Relaxed structures from a DFT study of TaN (Fm-3m); in tension along [100]

They can include metastable forms, forms that only their symmetry keeps from distorting, and reference structures, such as a clean host or a free molecule. Many lattices were held, and may come from another functional.

The crystal (TaN), relaxed in r2SCAN with its tensile strain held at 1% and its other strains free:
{"group": "I4/mmm", "cell": {"a": 3.103, "c": 4.44}, "sites": [["N", "2b", 0, 0, 0.5], ["Ta", "2a", 0, 0, 0]]}

The crystal (TaN), relaxed in r2SCAN with its tensile strain held at 2.5% and its other strains free:
{"group": "I4/mmm", "cell": {"a": 3.096, "c": 4.506}, "sites": [["N", "2b", 0, 0, 0.5], ["Ta", "2a", 0, 0, 0]]}

The crystal (TaN), relaxed in r2SCAN with its tensile strain held at 5% and its other strains free:
{"group": "I4/mmm", "cell": {"a": 3.081, "c": 4.616}, "sites": [["N", "2b", 0, 0, 0.5], ["Ta", "2a", 0, 0, 0]]}

The crystal (TaN), relaxed in r2SCAN with its tensile strain held at 7.5% and its other strains free:
{"group": "I4/mmm", "cell": {"a": 3.065, "c": 4.726}, "sites": [["N", "2b", 0, 0, 0.5], ["Ta", "2a", 0, 0, 0]]}

The crystal (TaN), relaxed in r2SCAN with its tensile strain held at 10% and its other strains free:
{"group": "I4/mmm", "cell": {"a": 3.052, "c": 4.835}, "sites": [["N", "2b", 0, 0, 0.5], ["Ta", "2a", 0, 0, 0]]}

The crystal (TaN), relaxed in r2SCAN with its tensile strain held at 12.5% and its other strains free:
{"group": "I4/mmm", "cell": {"a": 3.039, "c": 4.945}, "sites": [["N", "2b", 0, 0, 0.5], ["Ta", "2a", 0, 0, 0]]}

The crystal (TaN), relaxed in r2SCAN with its tensile strain held at 15% and its other strains free:
{"group": "I4/mmm", "cell": {"a": 3.027, "c": 5.055}, "sites": [["N", "2b", 0, 0, 0.5], ["Ta", "2a", 0, 0, 0]]}

The crystal (TaN), relaxed in r2SCAN with its tensile strain held at 13.75% and its other strains free:
{"group": "I4/mmm", "cell": {"a": 3.033, "c": 5.0}, "sites": [["N", "2b", 0, 0, 0.5], ["Ta", "2a", 0, 0, 0]]}

The crystal (TaN), relaxed in r2SCAN with its tensile strain held at 11.61% and its other strains free:
{"group": "I4/mmm", "cell": {"a": 3.043, "c": 4.906}, "sites": [["N", "2b", 0, 0, 0.5], ["Ta", "2a", 0, 0, 0]]}

The crystal (TaN), relaxed in PBEsol with its tensile strain held at 1% and its other strains free:
{"group": "I4/mmm", "cell": {"a": 3.09, "c": 4.421}, "sites": [["N", "2b", 0, 0, 0.5], ["Ta", "2a", 0, 0, 0]]}

The crystal (TaN), relaxed in PBEsol with its tensile strain held at 2.5% and its other strains free:
{"group": "I4/mmm", "cell": {"a": 3.083, "c": 4.486}, "sites": [["N", "2b", 0, 0, 0.5], ["Ta", "2a", 0, 0, 0]]}

The crystal (TaN), relaxed in PBEsol with its tensile strain held at 5% and its other strains free:
{"group": "I4/mmm", "cell": {"a": 3.069, "c": 4.596}, "sites": [["N", "2b", 0, 0, 0.5], ["Ta", "2a", 0, 0, 0]]}

The crystal (TaN), relaxed in PBEsol with its tensile strain held at 7.5% and its other strains free:
{"group": "I4/mmm", "cell": {"a": 3.053, "c": 4.705}, "sites": [["N", "2b", 0, 0, 0.5], ["Ta", "2a", 0, 0, 0]]}

The crystal (TaN), relaxed in PBEsol with its tensile strain held at 10% and its other strains free:
{"group": "I4/mmm", "cell": {"a": 3.041, "c": 4.815}, "sites": [["N", "2b", 0, 0, 0.5], ["Ta", "2a", 0, 0, 0]]}

The crystal (TaN), relaxed in PBEsol with its tensile strain held at 15% and its other strains free:
{"group": "I4/mmm", "cell": {"a": 3.017, "c": 5.034}, "sites": [["N", "2b", 0, 0, 0.5], ["Ta", "2a", 0, 0, 0]]}

The crystal (TaN), relaxed in PBEsol with its tensile strain held at 12.5% and its other strains free:
{"group": "I4/mmm", "cell": {"a": 3.028, "c": 4.924}, "sites": [["N", "2b", 0, 0, 0.5], ["Ta", "2a", 0, 0, 0]]}

The crystal (TaN), relaxed in RPBE with its tensile strain held at 1% and its other strains free:
{"group": "I4/mmm", "cell": {"a": 3.134, "c": 4.483}, "sites": [["N", "2b", 0, 0, 0.5], ["Ta", "2a", 0, 0, 0]]}

The crystal (TaN), relaxed in RPBE with its tensile strain held at 2.5% and its other strains free:
{"group": "I4/mmm", "cell": {"a": 3.125, "c": 4.55}, "sites": [["N", "2b", 0, 0, 0.5], ["Ta", "2a", 0, 0, 0]]}

The crystal (TaN), relaxed in RPBE with its tensile strain held at 5% and its other strains free:
{"group": "I4/mmm", "cell": {"a": 3.109, "c": 4.661}, "sites": [["N", "2b", 0, 0, 0.5], ["Ta", "2a", 0, 0, 0]]}

The crystal (TaN), relaxed in RPBE with its tensile strain held at 7.5% and its other strains free:
{"group": "I4/mmm", "cell": {"a": 3.093, "c": 4.772}, "sites": [["N", "2b", 0, 0, 0.5], ["Ta", "2a", 0, 0, 0]]}

The crystal (TaN), relaxed in RPBE with its tensile strain held at 10% and its other strains free:
{"group": "I4/mmm", "cell": {"a": 3.079, "c": 4.883}, "sites": [["N", "2b", 0, 0, 0.5], ["Ta", "2a", 0, 0, 0]]}

The crystal (TaN), relaxed in RPBE with its tensile strain held at 12.5% and its other strains free:
{"group": "I4/mmm", "cell": {"a": 3.066, "c": 4.994}, "sites": [["N", "2b", 0, 0, 0.5], ["Ta", "2a", 0, 0, 0]]}

The crystal (TaN), relaxed in RPBE with its tensile strain held at 15% and its other strains free:
{"group": "I4/mmm", "cell": {"a": 3.054, "c": 5.105}, "sites": [["N", "2b", 0, 0, 0.5], ["Ta", "2a", 0, 0, 0]]}

The crystal (TaN), relaxed in RPBE with its tensile strain held at 13.75% and its other strains free:
{"group": "I4/mmm", "cell": {"a": 3.06, "c": 5.049}, "sites": [["N", "2b", 0, 0, 0.5], ["Ta", "2a", 0, 0, 0]]}

The crystal (TaN), relaxed in RPBE with its tensile strain held at 11.31% and its other strains free:
{"group": "I4/mmm", "cell": {"a": 3.072, "c": 4.941}, "sites": [["N", "2b", 0, 0, 0.5], ["Ta", "2a", 0, 0, 0]]}
